Relaxed structures: Ge0.9375Sn0.0625/GaAs0.5Sb0.5 on In0.2Ga0.8As(110)

Each layer is strained to the substrate's lattice, and an alloy is one quasirandom cell.

Bulk Ge0.9375Sn0.0625, strained in its (110) plane (30 Ge and 2 Sn atoms), relaxed in r2SCAN+rVV10:
32
Lattice="8.1148 0 0 0 11.476 0 0 0 8.0614" pbc="T T T"
Ge 4.057 0.02 1.028
Ge 2.041 4.283 1.023
Ge 6.07 4.28 1.022
Ge 4.038 5.714 1.008
Ge 2.047 10.068 1.021
Ge 6.069 10.058 1.029
Ge 0.002 11.472 1.008
Ge 0.013 5.637 1.087
Ge 6.089 8.523 2.94
Ge 0.017 1.458 3.009
Ge 4.042 1.462 3.01
Ge 6.07 2.845 3.023
Ge 2.044 2.867 3.006
Ge 0.017 7.14 3.003
Ge 4.045 7.15 3.006
Ge 2.032 8.604 3.019
Ge 0.088 0.073 5.039
Ge 3.976 0.097 5.025
Ge 2.042 4.283 5.021
Ge 6.072 4.282 5.022
Ge 4.057 5.736 5.036
Ge 8.114 5.661 4.953
Ge 2.049 10.077 5.021
Sn 6.074 10.065 5.024
Ge 0.018 1.459 7.069
Ge 4.042 1.461 7.07
Ge 2.029 2.89 7.07
Ge 6.087 2.866 7.052
Sn 0.013 7.158 7.066
Ge 4.035 7.158 7.07
Ge 5.992 8.604 7.146
Ge 2.113 8.687 7.051

Bulk GaAs0.5Sb0.5, strained in its (110) plane (8 As, 16 Ga and 8 Sb atoms), relaxed in r2SCAN+rVV10:
32
Lattice="8.1148 0 0 0 11.476 0 0 0 8.4423" pbc="T T T"
Ga 3.951 0.02 0.944
Ga 0.085 0.122 1.045
As 2.001 4.23 1.033
As 6.123 4.238 1.019
Ga 4.056 5.551 1.048
Ga 0.013 5.651 0.965
As 1.984 10.091 1.007
Sb 6.109 10.064 1.021
Ga 6.195 2.884 3.049
Ga 2.022 8.743 3.038
As 0.039 1.471 3.129
Sb 4.039 1.45 3.145
Sb 0.035 7.11 3.146
Sb 4.014 7.107 3.129
Ga 1.94 2.971 3.165
Ga 6.082 8.629 3.174
Ga 0.01 0.224 5.273
As 1.984 4.223 5.309
Sb 6.107 4.243 5.292
Ga 3.931 5.651 5.274
Sb 1.999 10.069 5.3
Sb 6.123 10.076 5.321
Ga 4.056 0.125 5.41
Ga 0.104 5.75 5.388
As 0.023 1.471 7.413
As 4.025 1.485 7.432
Ga 2.014 2.884 7.4
As 0.051 7.092 7.429
Sb 4.031 7.105 7.415
Ga 6.209 8.506 7.391
Ga 6.091 2.803 7.483
Ga 1.929 8.625 7.492

A superlattice of the two layers (16 As, 32 Ga, 60 Ge, 16 Sb and 4 Sn atoms), relaxed in r2SCAN:
128
Lattice="8.1148 0 0 0 11.476 0 0 0 33.0074" pbc="T T T"
Ge 0.004 0.029 1.045
Ge 2.02 4.306 0.953
Ge 6.101 4.302 1.019
Ge 0.015 5.724 1.009
Ge 2.007 10.078 1.012
Ge 6.11 10.067 0.95
Ge 4.054 11.458 1.019
Ge 4.05 5.657 1.127
Ge 0.017 7.219 2.948
Ge 6.087 8.594 2.91
Ge 0.018 1.529 3.014
Ge 4.043 1.523 2.953
Ge 2.033 2.936 2.973
Ge 6.085 2.91 3.033
Ge 4.045 7.216 3.019
Ge 2.031 8.672 3.033
Ge 8.113 5.711 4.89
Ge 0.089 0.121 5.029
Ge 3.976 0.168 4.987
Ge 2.048 4.342 5
Ge 6.067 4.341 5.027
Ge 4.058 5.802 5.041
Ge 2.057 10.137 5.029
Sn 6.067 10.123 5.005
Ge 4.041 1.527 7.04
Sn 0.015 7.214 7.014
Ge 0.017 1.521 7.054
Ge 6.088 2.929 7.055
Ge 2.027 2.953 7.055
Ge 4.034 7.215 7.071
Ge 2.114 8.746 7.056
Ge 5.99 8.661 7.129
Ge 0.001 0.061 9.058
Ge 4.056 0.082 9.056
Ge 2.038 4.338 9.081
Ge 6.072 4.34 9.086
Ge 0.013 5.703 9.114
Ge 4.038 5.77 9.061
Ge 2.044 10.132 9.081
Ge 6.07 10.124 9.069
Ge 4.043 1.517 11.043
Ge 0.012 7.211 11.031
Ge 4.046 7.222 11.039
Ge 6.087 8.599 10.985
Ge 0.011 1.51 11.071
Ge 2.04 2.916 11.069
Ge 6.069 2.906 11.088
Ge 2.03 8.667 11.077
Ge 0 5.735 12.979
Ge 0.088 0.133 13.112
Ge 3.974 0.168 13.066
Ge 2.039 4.373 13.06
Ge 6.067 4.365 13.076
Ge 4.047 5.816 13.058
Ge 2.052 10.144 13.081
Sn 6.07 10.124 13.089
Ge 0.037 1.515 15.144
Ge 4.021 1.517 15.115
Ge 2.026 2.94 15.085
Ge 6.089 2.874 15.058
Ge 4.005 7.143 15.132
Ge 5.989 8.534 15.121
Ge 2.097 8.696 15.078
Sn 0.029 7.134 15.155
Ga 4.041 5.624 17.048
Ga 0.096 0.104 17.147
Ga 3.958 0.064 17.076
As 6.078 4.21 17.133
As 2.03 10.071 17.127
As 2.036 4.205 17.212
Ga 0.012 5.562 17.178
Sb 6.082 10.061 17.221
Ga 2.029 8.673 19.144
Ga 6.176 2.816 19.164
Sb 4.016 7.037 19.24
As 0.035 1.41 19.264
Sb 4.037 1.38 19.332
Ga 1.953 2.897 19.322
Sb 0.041 7.039 19.331
Ga 6.083 8.552 19.329
Ga 0.008 0.17 21.413
Sb 6.115 4.185 21.41
Ga 3.932 5.585 21.395
Sb 1.991 10.004 21.414
As 1.981 4.164 21.457
Sb 6.13 10.01 21.469
Ga 4.055 0.045 21.578
Ga 0.108 5.695 21.566
Ga 2.017 2.819 23.54
Sb 4.032 7.044 23.539
Ga 6.211 8.444 23.537
As 0.025 1.408 23.553
As 4.027 1.419 23.585
Ga 6.092 2.74 23.603
As 0.051 7.034 23.598
Ga 1.929 8.565 23.611
Ga 3.953 11.434 25.542
Ga 0.087 0.056 25.624
As 2.003 4.172 25.604
As 6.12 4.177 25.582
Ga 4.056 5.494 25.623
Ga 0.012 5.585 25.563
As 1.988 10.026 25.573
Sb 6.109 9.999 25.607
Ga 6.194 2.821 27.61
Ga 2.025 8.681 27.605
As 0.043 1.418 27.697
Sb 4.036 1.396 27.735
Ga 1.942 2.919 27.73
Sb 0.041 7.044 27.738
Sb 4.011 7.035 27.722
Ga 6.082 8.553 27.75
Ga 0.007 0.167 29.836
As 1.98 4.151 29.882
Sb 6.114 4.161 29.859
Ga 3.94 5.57 29.875
Sb 1.995 10.009 29.86
Sb 6.127 10.017 29.879
Ga 4.058 0.054 29.989
Ga 0.097 5.684 29.98
As 0.008 1.421 31.984
As 4.048 1.42 32.018
Ga 2.024 2.851 31.996
As 0.025 7.101 31.988
Sb 4.051 7.117 31.973
Ga 6.204 8.585 32.042
Ga 6.089 2.8 32.098
Ga 1.929 8.616 32.083
